Relaxed structures from a DFT study of an adlayer of NH on Si-terminated C49-TiSi2(021) (axes a < c < b)

They can include metastable forms and reference structures, such as a clean host or a free molecule. Learned potentials proposed many of the starting structures, and made any amorphous part.

A slab (H20N20Si60Ti30), relaxed in rev-vdW-DF2 with the first 50 atoms held:
130
Lattice="11.7086 0 0 -1.6479 11.592 0 0 0 25" pbc="T T F"
Si 1.822 2.099 6
Si 10.859 4.418 6
Si 8.188 6.736 6
Si 5.517 9.055 6
Si 2.845 11.373 6
Si 8.806 2.053 6.371
Si 6.135 4.371 6.371
Si 3.464 6.689 6.371
Si 0.793 9.008 6.371
Si 9.83 11.326 6.371
Ti 7.108 0.096 7.026
Ti 4.437 2.414 7.026
Ti 1.766 4.732 7.026
Ti -0.906 7.051 7.026
Ti 8.132 9.369 7.026
Ti 11.299 2.226 7.299
Ti 8.627 4.544 7.299
Ti 5.956 6.863 7.299
Ti 3.285 9.181 7.299
Ti 0.614 11.499 7.299
Si 9.6 0.269 7.954
Si 6.929 2.587 7.954
Si 4.258 4.906 7.954
Si 1.586 7.224 7.954
Si -1.085 9.543 7.954
Si 4.876 0.222 8.325
Si 2.205 2.541 8.325
Si -0.466 4.859 8.325
Si 8.571 7.177 8.325
Si 5.9 9.496 8.325
Si 0.732 0.844 9.162
Si 9.77 3.162 9.162
Si 7.098 5.481 9.162
Si 4.427 7.799 9.162
Si 1.756 10.117 9.162
Si 7.717 0.797 9.533
Si 5.045 3.115 9.533
Si 2.374 5.434 9.533
Si -0.297 7.752 9.533
Si 8.74 10.07 9.533
Ti 3.347 1.158 10.188
Ti 0.676 3.477 10.188
Ti 9.713 5.795 10.188
Ti 7.042 8.114 10.188
Ti 4.371 10.432 10.188
Ti 10.209 0.97 10.46
Ti 7.538 3.289 10.46
Ti 4.866 5.607 10.46
Ti 2.195 7.926 10.46
Ti -0.476 10.244 10.46
Si 5.952 1.291 11.119
Si 3.162 3.6 11.086
Si 9.559 8.272 11.174
Si 0.418 6.034 11.263
Si 6.892 10.59 11.255
Si 1.095 1.299 11.432
Si 10.123 3.684 11.514
Si 7.465 5.941 11.466
Si 4.743 8.168 11.502
Si 2.272 10.558 11.557
Si 6.062 4.165 12.276
Si 3.268 6.377 12.366
Si 4.069 1.738 12.521
Si 8.762 2.046 12.48
Si 0.794 8.991 12.472
Si 9.696 11.273 12.473
Si 1.295 4.177 12.605
Si 4.904 11.001 12.699
Si 10.137 6.494 12.811
Si 7.651 8.774 12.829
Ti 11.255 2.2 13.167
Ti 0.604 11.588 13.151
Ti 5.776 6.596 13.29
Ti 8.394 4.629 13.366
Ti 3.909 4.039 13.528
Ti 3.357 8.6 13.639
Ti 10.226 9.043 13.628
Ti 6.471 2.012 13.729
Ti 0.976 6.829 13.791
Ti 7.395 11.525 13.896
N 3.006 1.924 14.054
Si 1.687 3.032 14.579
N 6.986 5.654 14.723
N 5.094 7.959 14.725
H 3.679 1.569 14.788
Si 0.376 0.232 14.866
N 5.377 3.406 14.915
Si 6.462 9 14.91
Si 1.088 9.753 14.856
N 0.211 5.351 15.023
Si 4.14 10.876 14.957
N 0.112 8.373 15.137
N 8.259 1.447 15.203
N 2.57 7.024 15.167
N 9.075 10.867 15.226
N 5.389 0.89 15.274
N 0.422 1.987 15.262
Si 10.234 5.043 15.274
Si 3.608 5.657 15.333
H 7.428 6.367 15.312
Si 9.092 7.834 15.431
N 0.324 11.251 15.441
Si 8.503 3.146 15.546
N 2.79 9.789 15.471
H 4.915 2.779 15.584
N 2.676 4.098 15.601
N 5.719 10.415 15.637
H 4.886 7.585 15.664
H -0.339 2.461 15.817
Si 6.146 4.626 15.839
H 0.732 5.334 15.912
H 2.548 0.298 16.004
H 7.859 0.982 16.026
H 2.172 7.393 16.041
H -0.113 8.024 16.076
N 7.583 8.361 16.117
H 5.702 1.217 16.2
H 8.898 10.552 16.186
H 3.203 3.54 16.287
N 10.028 3.609 16.327
N 9.611 6.427 16.282
H 3.002 9.191 16.278
N 4.855 5.577 16.61
H 6.03 10.705 16.567
N 7.275 3.706 16.784
H 7.161 7.907 16.933
H 9.024 6.114 17.062
H 10.186 3.595 17.343
H 7.693 4.084 17.635
H 4.603 5.418 17.588

A slab (H20N20Si60Ti30), relaxed in rev-vdW-DF2 with the first 50 atoms held:
130
Lattice="11.7086 0 0 -1.6479 11.592 0 0 0 25" pbc="T T F"
Si 1.822 2.099 6
Si 10.859 4.418 6
Si 8.188 6.736 6
Si 5.517 9.055 6
Si 2.845 11.373 6
Si 8.806 2.053 6.371
Si 6.135 4.371 6.371
Si 3.464 6.689 6.371
Si 0.793 9.008 6.371
Si 9.83 11.326 6.371
Ti 7.108 0.096 7.026
Ti 4.437 2.414 7.026
Ti 1.766 4.732 7.026
Ti -0.906 7.051 7.026
Ti 8.132 9.369 7.026
Ti 11.299 2.226 7.299
Ti 8.627 4.544 7.299
Ti 5.956 6.863 7.299
Ti 3.285 9.181 7.299
Ti 0.614 11.499 7.299
Si 9.6 0.269 7.954
Si 6.929 2.587 7.954
Si 4.258 4.906 7.954
Si 1.586 7.224 7.954
Si -1.085 9.543 7.954
Si 4.876 0.222 8.325
Si 2.205 2.541 8.325
Si -0.466 4.859 8.325
Si 8.571 7.177 8.325
Si 5.9 9.496 8.325
Si 0.732 0.844 9.162
Si 9.77 3.162 9.162
Si 7.098 5.481 9.162
Si 4.427 7.799 9.162
Si 1.756 10.117 9.162
Si 7.717 0.797 9.533
Si 5.045 3.115 9.533
Si 2.374 5.434 9.533
Si -0.297 7.752 9.533
Si 8.74 10.07 9.533
Ti 3.347 1.158 10.188
Ti 0.676 3.477 10.188
Ti 9.713 5.795 10.188
Ti 7.042 8.114 10.188
Ti 4.371 10.432 10.188
Ti 10.209 0.97 10.46
Ti 7.538 3.289 10.46
Ti 4.866 5.607 10.46
Ti 2.195 7.926 10.46
Ti -0.476 10.244 10.46
Si 3.16 3.617 11.084
Si 5.96 1.259 11.159
Si 0.432 6.037 11.246
Si 9.499 8.308 11.179
Si 6.869 10.573 11.246
Si 1.102 1.319 11.418
Si 10.124 3.675 11.515
Si 7.482 5.96 11.484
Si 4.758 8.203 11.514
Si 2.279 10.568 11.575
Si 6.072 4.196 12.287
Si 8.761 1.992 12.445
Si 3.317 6.43 12.392
Si 9.719 11.271 12.402
Si 4.043 1.77 12.51
Si 0.787 9.014 12.477
Si 1.273 4.194 12.613
Si 10.138 6.509 12.785
Si 7.624 8.716 12.782
Si 4.928 10.93 12.835
Ti 2.23 0.026 13.146
Ti 11.272 2.215 13.154
Ti 8.396 4.513 13.331
Ti 5.851 6.698 13.334
Ti 3.904 4.083 13.525
Ti 10.158 9.094 13.64
Ti 6.425 1.983 13.724
Ti 3.371 8.645 13.676
Ti 0.988 6.851 13.774
Ti 7.5 11.376 13.767
N 3.002 1.956 14.049
Si 1.681 3.04 14.573
N 5.223 8.149 14.715
Si 0.377 0.271 14.814
H 3.688 1.587 14.771
N 7.03 5.631 14.753
Si 0.969 9.758 14.844
N 5.328 3.421 14.926
Si 10.228 5.503 15.046
N 0.207 5.448 15.114
N 0.019 8.375 15.117
N 8.29 1.236 15.248
H 10.428 3.246 15.22
N 2.586 7.072 15.165
Si 6.333 9.446 15.236
Si 3.957 10.843 15.165
N 9.135 10.82 15.155
N 5.29 0.907 15.258
N 0.406 2.018 15.329
Si 3.579 5.681 15.345
H 7.545 6.29 15.347
Si 8.142 2.94 15.426
N 9.629 3.872 15.383
N 0.293 11.283 15.432
Si 8.899 8.073 15.473
N 2.603 9.77 15.509
H 4.825 2.831 15.598
N 2.632 4.125 15.611
H 4.992 7.675 15.604
Si 6.107 4.644 15.84
H 2.549 0.303 15.988
H 0.642 5.447 16.044
H 2.166 7.43 16.032
H 7.901 0.73 16.052
H -0.221 8.027 16.05
H 8.9 10.585 16.126
H 5.588 1.281 16.171
H -0.018 2.301 16.222
N 9.465 6.603 16.206
H 3.157 3.577 16.307
N 7.515 8.639 16.321
H 2.804 9.208 16.341
N 5.154 10.253 16.304
N 4.834 5.595 16.606
N 7.201 3.63 16.777
H 9.025 6.177 17.026
H 5.494 10.917 17.003
H 7.121 8.11 17.105
H 7.758 3.996 17.552
H 4.643 5.582 17.61

A slab (H21N21Si60Ti30), relaxed in rev-vdW-DF2 with the first 50 atoms held:
132
Lattice="11.7086 0 0 -1.6479 11.592 0 0 0 25" pbc="T T F"
Si 1.822 2.099 6
Si 10.859 4.418 6
Si 8.188 6.736 6
Si 5.517 9.055 6
Si 2.845 11.373 6
Si 8.806 2.053 6.371
Si 6.135 4.371 6.371
Si 3.464 6.689 6.371
Si 0.793 9.008 6.371
Si 9.83 11.326 6.371
Ti 7.108 0.096 7.026
Ti 4.437 2.414 7.026
Ti 1.766 4.732 7.026
Ti -0.906 7.051 7.026
Ti 8.132 9.369 7.026
Ti 11.299 2.226 7.299
Ti 8.627 4.544 7.299
Ti 5.956 6.863 7.299
Ti 3.285 9.181 7.299
Ti 0.614 11.499 7.299
Si 9.6 0.269 7.954
Si 6.929 2.587 7.954
Si 4.258 4.906 7.954
Si 1.586 7.224 7.954
Si -1.085 9.543 7.954
Si 4.876 0.222 8.325
Si 2.205 2.541 8.325
Si -0.466 4.859 8.325
Si 8.571 7.177 8.325
Si 5.9 9.496 8.325
Si 0.732 0.844 9.162
Si 9.77 3.162 9.162
Si 7.098 5.481 9.162
Si 4.427 7.799 9.162
Si 1.756 10.117 9.162
Si 7.717 0.797 9.533
Si 5.045 3.115 9.533
Si 2.374 5.434 9.533
Si -0.297 7.752 9.533
Si 8.74 10.07 9.533
Ti 3.347 1.158 10.188
Ti 0.676 3.477 10.188
Ti 9.713 5.795 10.188
Ti 7.042 8.114 10.188
Ti 4.371 10.432 10.188
Ti 10.209 0.97 10.46
Ti 7.538 3.289 10.46
Ti 4.866 5.607 10.46
Ti 2.195 7.926 10.46
Ti -0.476 10.244 10.46
Si 5.92 1.273 11.111
Si 3.146 3.626 11.076
Si 9.527 8.319 11.17
Si 0.437 6.038 11.261
Si 6.904 10.57 11.264
Si 1.071 1.358 11.461
Si 10.115 3.616 11.507
Si 7.503 5.965 11.481
Si 4.764 8.188 11.508
Si 2.284 10.6 11.589
Si 6.065 4.229 12.268
Si 8.663 1.908 12.38
Si 3.329 6.424 12.4
Si 9.81 11.303 12.442
Si 3.999 1.78 12.495
Si 0.832 9.03 12.507
Si 1.225 4.165 12.609
Si 10.157 6.516 12.791
Si 7.683 8.694 12.808
Si 4.948 10.992 12.78
Ti 2.227 0.057 13.192
Ti 11.109 2.191 13.313
Ti 8.432 4.465 13.295
Ti 5.882 6.69 13.329
Ti 3.886 4.093 13.511
Ti 6.319 2.048 13.617
Ti 10.223 9.103 13.643
Ti 3.425 8.636 13.667
Ti 1.052 6.846 13.793
Ti 7.681 11.36 13.827
N 2.952 1.995 14.033
Si 1.663 3.127 14.612
N 7.096 5.582 14.717
N 5.253 8.133 14.716
H 3.599 1.661 14.777
N 5.317 3.442 14.868
Si 1.049 9.76 14.851
Si 10.328 5.497 14.989
N 0.308 5.375 15.127
N 9.394 10.733 15.086
Si 4.12 10.894 15.095
N 5.544 0.968 15.218
H 10.522 3.279 15.231
N 9.68 3.87 15.169
N 2.671 7.08 15.185
N 0.104 8.377 15.155
Si 6.429 9.368 15.165
N 9.098 1.21 15.314
N 0.451 2.051 15.32
Si 8.283 2.765 15.331
H 7.609 6.24 15.313
Si 3.676 5.683 15.364
Si 8.998 8.006 15.435
N 0.425 11.325 15.404
H 4.828 2.851 15.549
N 2.735 9.836 15.452
N 2.706 4.152 15.618
H 5.026 7.681 15.618
Si 6.215 4.562 15.807
Si 0.429 0.276 15.908
H 8.875 10.386 15.91
H 2.776 0.249 15.951
H 0.691 5.464 16.076
H 2.262 7.451 16.053
H -0.14 8.062 16.099
H 9.63 0.999 16.184
H 5.662 1.357 16.163
H 0.048 2.433 16.197
N 9.565 6.551 16.178
N 5.368 10.348 16.186
H 3.213 3.582 16.308
N 7.604 8.583 16.25
H 2.929 9.31 16.313
N 4.962 5.54 16.598
H 5.849 11.155 16.601
N 7.313 3.479 16.668
H 9.124 6.104 16.986
H 7.242 8.177 17.117
N 0.048 0.623 17.471
H 7.79 3.731 17.537
H 4.79 5.565 17.604
H 9.913 11.479 18.151

A slab (H21N21Si60Ti30), relaxed in rev-vdW-DF2 with the first 50 atoms held:
132
Lattice="11.7086 0 0 -1.6479 11.592 0 0 0 25" pbc="T T F"
Si 1.822 2.099 6
Si 10.859 4.418 6
Si 8.188 6.736 6
Si 5.517 9.055 6
Si 2.845 11.373 6
Si 8.806 2.053 6.371
Si 6.135 4.371 6.371
Si 3.464 6.689 6.371
Si 0.793 9.008 6.371
Si 9.83 11.326 6.371
Ti 7.108 0.096 7.026
Ti 4.437 2.414 7.026
Ti 1.766 4.732 7.026
Ti -0.906 7.051 7.026
Ti 8.132 9.369 7.026
Ti 11.299 2.226 7.299
Ti 8.627 4.544 7.299
Ti 5.956 6.863 7.299
Ti 3.285 9.181 7.299
Ti 0.614 11.499 7.299
Si 9.6 0.269 7.954
Si 6.929 2.587 7.954
Si 4.258 4.906 7.954
Si 1.586 7.224 7.954
Si -1.085 9.543 7.954
Si 4.876 0.222 8.325
Si 2.205 2.541 8.325
Si -0.466 4.859 8.325
Si 8.571 7.177 8.325
Si 5.9 9.496 8.325
Si 0.732 0.844 9.162
Si 9.77 3.162 9.162
Si 7.098 5.481 9.162
Si 4.427 7.799 9.162
Si 1.756 10.117 9.162
Si 7.717 0.797 9.533
Si 5.045 3.115 9.533
Si 2.374 5.434 9.533
Si -0.297 7.752 9.533
Si 8.74 10.07 9.533
Ti 3.347 1.158 10.188
Ti 0.676 3.477 10.188
Ti 9.713 5.795 10.188
Ti 7.042 8.114 10.188
Ti 4.371 10.432 10.188
Ti 10.209 0.97 10.46
Ti 7.538 3.289 10.46
Ti 4.866 5.607 10.46
Ti 2.195 7.926 10.46
Ti -0.476 10.244 10.46
Si 5.906 1.281 11.085
Si 3.148 3.636 11.084
Si 9.547 8.328 11.158
Si 0.455 6.02 11.254
Si 6.918 10.572 11.267
Si 1.058 1.388 11.482
Si 10.106 3.583 11.519
Si 7.476 5.949 11.464
Si 4.761 8.172 11.514
Si 2.282 10.604 11.573
Si 6.028 4.208 12.264
Si 8.609 1.884 12.368
Si 3.316 6.39 12.384
Si 4.013 1.799 12.476
Si 0.865 9.023 12.527
Si 9.844 11.357 12.474
Si 1.191 4.117 12.595
Si 4.904 10.988 12.685
Si 10.216 6.531 12.79
Si 7.701 8.761 12.868
Ti 2.266 0.095 13.204
Ti 8.392 4.491 13.273
Ti 5.84 6.62 13.321
Ti 6.306 2.025 13.61
Ti 10.877 2.262 13.569
Ti 3.828 4.052 13.554
Ti 10.277 9.139 13.615
Ti 3.439 8.589 13.672
Ti 1.104 6.823 13.78
Ti 7.747 11.389 13.779
N 2.965 1.98 13.932
N 7.11 5.567 14.697
H 3.51 1.695 14.761
Si 1.372 3.61 14.837
Si 10.49 5.417 14.832
N 5.195 8.012 14.763
N 5.33 3.405 14.88
Si 1.138 9.797 14.866
N 9.827 3.774 14.977
Si 6.545 9.068 15.013
Si 4.296 10.883 14.99
N 9.478 10.748 15.063
N 5.787 0.948 15.249
Si 8.305 2.714 15.202
N 2.71 7.046 15.201
N 0.207 8.393 15.178
N 9.268 1.256 15.251
N 0.435 5.107 15.309
H 7.567 6.27 15.288
Si 9.165 7.883 15.342
N 0.5 2.156 15.393
Si 3.79 5.692 15.39
N 2.869 9.88 15.435
N 0.494 11.354 15.442
H 4.887 2.781 15.563
N 2.82 4.185 15.667
H 4.953 7.674 15.706
Si 6.273 4.523 15.794
Si 0.492 0.331 15.893
H 10.213 3.514 15.901
N 5.712 10.344 15.875
H 8.97 10.373 15.883
H 2.846 0.297 15.967
H 9.8 1.075 16.13
N 9.789 6.447 16.082
H 2.299 7.434 16.061
H -0.057 8.122 16.132
N 7.716 8.37 16.131
H 5.746 1.301 16.213
H 3.305 3.495 16.246
H 0.696 5.473 16.232
H 0.021 2.409 16.281
H 3.049 9.358 16.303
H 6.243 11.132 16.262
N 7.44 3.456 16.591
N 5.08 5.535 16.639
H 9.301 5.975 16.848
H 7.381 8.044 17.041
N 0.01 0.65 17.444
H 7.85 3.599 17.515
H 4.812 5.345 17.608
H 9.853 11.48 18.088

A slab (H21N21Si60Ti30), relaxed in rev-vdW-DF2 with the first 50 atoms held:
132
Lattice="11.7086 0 0 -1.6479 11.592 0 0 0 25" pbc="T T F"
Si 1.822 2.099 6
Si 10.859 4.418 6
Si 8.188 6.736 6
Si 5.517 9.055 6
Si 2.845 11.373 6
Si 8.806 2.053 6.371
Si 6.135 4.371 6.371
Si 3.464 6.689 6.371
Si 0.793 9.008 6.371
Si 9.83 11.326 6.371
Ti 7.108 0.096 7.026
Ti 4.437 2.414 7.026
Ti 1.766 4.732 7.026
Ti -0.906 7.051 7.026
Ti 8.132 9.369 7.026
Ti 11.299 2.226 7.299
Ti 8.627 4.544 7.299
Ti 5.956 6.863 7.299
Ti 3.285 9.181 7.299
Ti 0.614 11.499 7.299
Si 9.6 0.269 7.954
Si 6.929 2.587 7.954
Si 4.258 4.906 7.954
Si 1.586 7.224 7.954
Si -1.085 9.543 7.954
Si 4.876 0.222 8.325
Si 2.205 2.541 8.325
Si -0.466 4.859 8.325
Si 8.571 7.177 8.325
Si 5.9 9.496 8.325
Si 0.732 0.844 9.162
Si 9.77 3.162 9.162
Si 7.098 5.481 9.162
Si 4.427 7.799 9.162
Si 1.756 10.117 9.162
Si 7.717 0.797 9.533
Si 5.045 3.115 9.533
Si 2.374 5.434 9.533
Si -0.297 7.752 9.533
Si 8.74 10.07 9.533
Ti 3.347 1.158 10.188
Ti 0.676 3.477 10.188
Ti 9.713 5.795 10.188
Ti 7.042 8.114 10.188
Ti 4.371 10.432 10.188
Ti 10.209 0.97 10.46
Ti 7.538 3.289 10.46
Ti 4.866 5.607 10.46
Ti 2.195 7.926 10.46
Ti -0.476 10.244 10.46
Si 5.923 1.274 11.113
Si 3.145 3.625 11.074
Si 9.526 8.318 11.17
Si 0.436 6.037 11.262
Si 6.903 10.572 11.262
Si 1.076 1.356 11.456
Si 10.118 3.619 11.512
Si 7.505 5.966 11.481
Si 4.762 8.185 11.505
Si 2.285 10.599 11.589
Si 6.065 4.232 12.27
Si 8.668 1.913 12.385
Si 3.329 6.422 12.405
Si 9.809 11.299 12.435
Si 4.002 1.778 12.491
Si 0.826 9.03 12.5
Si 1.226 4.162 12.613
Si 10.154 6.519 12.791
Si 7.681 8.698 12.81
Si 4.947 10.997 12.78
Ti 2.224 0.053 13.187
Ti 11.132 2.178 13.302
Ti 8.428 4.473 13.302
Ti 5.888 6.693 13.326
Ti 3.88 4.091 13.509
Ti 6.319 2.058 13.619
Ti 10.22 9.102 13.642
Ti 3.417 8.641 13.657
Ti 1.042 6.853 13.796
Ti 7.678 11.366 13.82
N 2.963 1.978 14.035
Si 1.671 3.095 14.604
N 7.097 5.588 14.723
N 5.244 8.139 14.706
H 3.621 1.651 14.774
Si 1.051 9.755 14.844
N 5.306 3.459 14.875
Si 10.312 5.514 15
N 0.291 5.405 15.125
N 9.374 10.734 15.071
Si 4.116 10.905 15.09
N 5.532 0.978 15.223
H 10.521 3.301 15.195
N 9.674 3.884 15.186
N 2.668 7.081 15.192
N 0.1 8.38 15.154
Si 6.419 9.37 15.16
N 9.089 1.21 15.321
N 0.46 2.022 15.334
Si 8.285 2.769 15.339
H 7.603 6.257 15.314
Si 3.652 5.67 15.362
Si 8.997 8.022 15.449
N 2.736 9.84 15.444
N 0.426 11.32 15.393
H 4.823 2.862 15.556
N 2.68 4.141 15.614
H 4.995 7.694 15.603
Si 6.214 4.566 15.815
Si 0.423 0.222 15.918
H 2.781 0.251 15.926
H 8.873 10.389 15.91
H -0.005 2.451 16.148
H 0.686 5.473 16.07
H 2.255 7.451 16.059
H -0.143 8.075 16.101
H 9.591 0.967 16.2
H 5.672 1.366 16.165
N 9.556 6.566 16.193
N 7.592 8.592 16.242
N 5.363 10.354 16.182
H 3.191 3.595 16.322
H 2.932 9.315 16.305
N 4.918 5.48 16.604
H 5.851 11.157 16.596
N 7.311 3.481 16.671
H 9.105 6.119 16.995
H 7.301 8.328 17.185
N 11.613 0.235 17.475
H 4.967 5.982 17.488
H 7.767 3.713 17.556
H 0.38 0.746 18.219

A slab (H21N21Si60Ti30), relaxed in rev-vdW-DF2 with the first 50 atoms held:
132
Lattice="11.7086 0 0 -1.6479 11.592 0 0 0 25" pbc="T T F"
Si 1.822 2.099 6
Si 10.859 4.418 6
Si 8.188 6.736 6
Si 5.517 9.055 6
Si 2.845 11.373 6
Si 8.806 2.053 6.371
Si 6.135 4.371 6.371
Si 3.464 6.689 6.371
Si 0.793 9.008 6.371
Si 9.83 11.326 6.371
Ti 7.108 0.096 7.026
Ti 4.437 2.414 7.026
Ti 1.766 4.732 7.026
Ti -0.906 7.051 7.026
Ti 8.132 9.369 7.026
Ti 11.299 2.226 7.299
Ti 8.627 4.544 7.299
Ti 5.956 6.863 7.299
Ti 3.285 9.181 7.299
Ti 0.614 11.499 7.299
Si 9.6 0.269 7.954
Si 6.929 2.587 7.954
Si 4.258 4.906 7.954
Si 1.586 7.224 7.954
Si -1.085 9.543 7.954
Si 4.876 0.222 8.325
Si 2.205 2.541 8.325
Si -0.466 4.859 8.325
Si 8.571 7.177 8.325
Si 5.9 9.496 8.325
Si 0.732 0.844 9.162
Si 9.77 3.162 9.162
Si 7.098 5.481 9.162
Si 4.427 7.799 9.162
Si 1.756 10.117 9.162
Si 7.717 0.797 9.533
Si 5.045 3.115 9.533
Si 2.374 5.434 9.533
Si -0.297 7.752 9.533
Si 8.74 10.07 9.533
Ti 3.347 1.158 10.188
Ti 0.676 3.477 10.188
Ti 9.713 5.795 10.188
Ti 7.042 8.114 10.188
Ti 4.371 10.432 10.188
Ti 10.209 0.97 10.46
Ti 7.538 3.289 10.46
Ti 4.866 5.607 10.46
Ti 2.195 7.926 10.46
Ti -0.476 10.244 10.46
Si 5.886 1.295 11.089
Si 3.154 3.629 11.085
Si 9.554 8.316 11.165
Si 0.447 6.025 11.257
Si 6.913 10.569 11.264
Si 1.054 1.384 11.482
Si 10.116 3.578 11.511
Si 7.487 5.949 11.47
Si 4.768 8.173 11.513
Si 2.275 10.606 11.572
Si 6.045 4.216 12.267
Si 8.611 1.882 12.362
Si 3.318 6.399 12.379
Si 9.83 11.328 12.445
Si 3.968 1.789 12.543
Si 0.866 9.021 12.524
Si 1.206 4.134 12.569
Si 4.901 11.001 12.676
Si 10.222 6.519 12.824
Si 7.7 8.754 12.859
Ti 2.245 0.093 13.212
Ti 8.434 4.463 13.271
Ti 5.846 6.623 13.325
Ti 10.93 2.171 13.481
Ti 3.861 4.089 13.54
Ti 6.302 2.037 13.612
Ti 10.283 9.134 13.614
Ti 3.443 8.605 13.663
Ti 1.111 6.817 13.782
Ti 7.729 11.381 13.77
N 2.847 2.101 14.012
N 7.138 5.562 14.703
H 3.412 1.782 14.818
Si 1.475 3.471 14.764
N 5.193 8.015 14.762
N 5.336 3.421 14.876
Si 10.504 5.415 14.912
Si 1.16 9.789 14.858
Si 6.561 9.047 14.997
Si 4.319 10.909 14.98
N 9.735 3.848 15.063
N 9.449 10.738 15.059
N 9.278 1.285 15.226
N 0.463 5.035 15.25
N 2.706 7.063 15.198
N 0.213 8.397 15.179
N 5.807 0.967 15.271
Si 8.31 2.753 15.264
H 10.511 3.23 15.348
H 7.582 6.276 15.293
N 0.478 2.114 15.415
Si 3.79 5.715 15.389
Si 9.191 7.895 15.367
N 2.892 9.895 15.428
N 0.504 11.349 15.414
H 4.895 2.782 15.548
N 2.835 4.204 15.657
H 4.951 7.687 15.709
Si 6.27 4.538 15.798
N 5.76 10.363 15.821
Si 0.486 0.253 15.915
H 2.852 0.296 15.942
H 8.965 10.36 15.893
H 9.77 1.047 16.112
N 9.842 6.488 16.136
H 2.291 7.446 16.058
H -0.045 8.136 16.137
N 7.721 8.359 16.123
H 5.804 1.321 16.234
H 3.377 3.538 16.215
H 0.761 5.364 16.177
H -0.002 2.414 16.28
H 3.077 9.37 16.293
H 6.286 11.119 16.27
N 7.384 3.449 16.638
N 5.079 5.559 16.633
H 9.381 6.034 16.928
H 7.413 8.114 17.066
N 11.653 0.236 17.467
H 7.884 3.718 17.488
H 4.82 5.378 17.606
H 0.405 0.748 18.221

A slab (H22N22Si60Ti30), relaxed in rev-vdW-DF2 with the first 50 atoms held:
134
Lattice="11.7086 0 0 -1.6479 11.592 0 0 0 25" pbc="T T F"
Si 1.822 2.099 6
Si 10.859 4.418 6
Si 8.188 6.736 6
Si 5.517 9.055 6
Si 2.845 11.373 6
Si 8.806 2.053 6.371
Si 6.135 4.371 6.371
Si 3.464 6.689 6.371
Si 0.793 9.008 6.371
Si 9.83 11.326 6.371
Ti 7.108 0.096 7.026
Ti 4.437 2.414 7.026
Ti 1.766 4.732 7.026
Ti -0.906 7.051 7.026
Ti 8.132 9.369 7.026
Ti 11.299 2.226 7.299
Ti 8.627 4.544 7.299
Ti 5.956 6.863 7.299
Ti 3.285 9.181 7.299
Ti 0.614 11.499 7.299
Si 9.6 0.269 7.954
Si 6.929 2.587 7.954
Si 4.258 4.906 7.954
Si 1.586 7.224 7.954
Si -1.085 9.543 7.954
Si 4.876 0.222 8.325
Si 2.205 2.541 8.325
Si -0.466 4.859 8.325
Si 8.571 7.177 8.325
Si 5.9 9.496 8.325
Si 0.732 0.844 9.162
Si 9.77 3.162 9.162
Si 7.098 5.481 9.162
Si 4.427 7.799 9.162
Si 1.756 10.117 9.162
Si 7.717 0.797 9.533
Si 5.045 3.115 9.533
Si 2.374 5.434 9.533
Si -0.297 7.752 9.533
Si 8.74 10.07 9.533
Ti 3.347 1.158 10.188
Ti 0.676 3.477 10.188
Ti 9.713 5.795 10.188
Ti 7.042 8.114 10.188
Ti 4.371 10.432 10.188
Ti 10.209 0.97 10.46
Ti 7.538 3.289 10.46
Ti 4.866 5.607 10.46
Ti 2.195 7.926 10.46
Ti -0.476 10.244 10.46
Si 0.573 5.97 11.149
Si 9.511 8.308 11.121
Si 5.845 1.329 11.175
Si 3.187 3.64 11.174
Si 6.852 10.641 11.154
Si 7.488 5.917 11.432
Si 1.115 1.33 11.546
Si 10.138 3.557 11.491
Si 4.795 8.325 11.549
Si 2.115 10.486 11.454
Si 8.627 1.956 12.348
Si 9.713 11.292 12.342
Si 6.131 4.235 12.38
Si 3.436 6.7 12.421
Si 0.543 8.792 12.372
Si 10.407 6.43 12.638
Si 7.547 8.772 12.644
Si 4.912 11.01 12.66
Si 3.983 1.42 12.799
Si 1.3 4.011 12.844
Ti 0.565 11.264 13.195
Ti 8.607 4.558 13.268
Ti 5.98 6.777 13.294
Ti 11.017 2.035 13.471
Ti 2.835 9.179 13.503
Ti 9.988 9.158 13.634
Ti 3.815 4.471 13.671
Ti 7.507 11.223 13.798
Ti 6.535 1.792 13.856
Ti 1.349 6.71 13.862
N 4.697 2.624 13.962
Si 8.506 7.042 13.98
Si -0.598 4.653 14.274
N 2.176 3.341 14.382
Si 5.369 9.377 14.595
Si 2.166 1.6 14.805
N 7.5 5.802 14.804
N 9.429 1.446 14.898
H 4.379 2.317 14.933
N 3.122 5.897 15.043
N 9.036 10.573 14.975
H 1.685 3.875 15.128
Si 6.132 4.684 15.123
N 9.636 4.213 15.178
N 5.457 7.678 15.175
N 9.32 7.909 15.184
N 1.544 8.282 15.166
N 3.8 9.777 15.208
Si -1.11 11.256 15.197
N 0.36 5.597 15.308
N 6.56 10.337 15.314
N 0.467 1.447 15.401
N 7.078 3.214 15.489
N 6.071 0.766 15.554
H 6.896 0.149 15.698
H 9.856 0.913 15.677
H 2.494 5.415 15.713
H 10.076 7.501 15.743
H 6.318 7.637 15.739
Si 1.055 9.878 15.717
H 8.8 9.893 15.707
H 7.798 6.029 15.772
Si 2.977 11.465 15.784
Si 8.827 2.811 15.897
H 9.536 4.946 15.901
N 3.442 1.29 15.954
H 2.14 7.9 15.95
H 3.642 9.128 16.019
H 6.523 2.58 16.102
H 0.054 1.899 16.238
Si 4.29 6.646 16.153
H 6.942 10.124 16.238
H 0.151 5.859 16.275
N -0.483 10.2 16.415
N 5.347 5.282 16.554
H 3.299 1.491 16.95
N 2.164 10.501 17.003
N 3.619 7.678 17.257
H 2.73 9.733 17.403
H -0.664 10.147 17.419
N 9.272 2.725 17.462
H 5.69 5.134 17.505
H 8.82 2.163 18.179
H 3.267 7.376 18.165
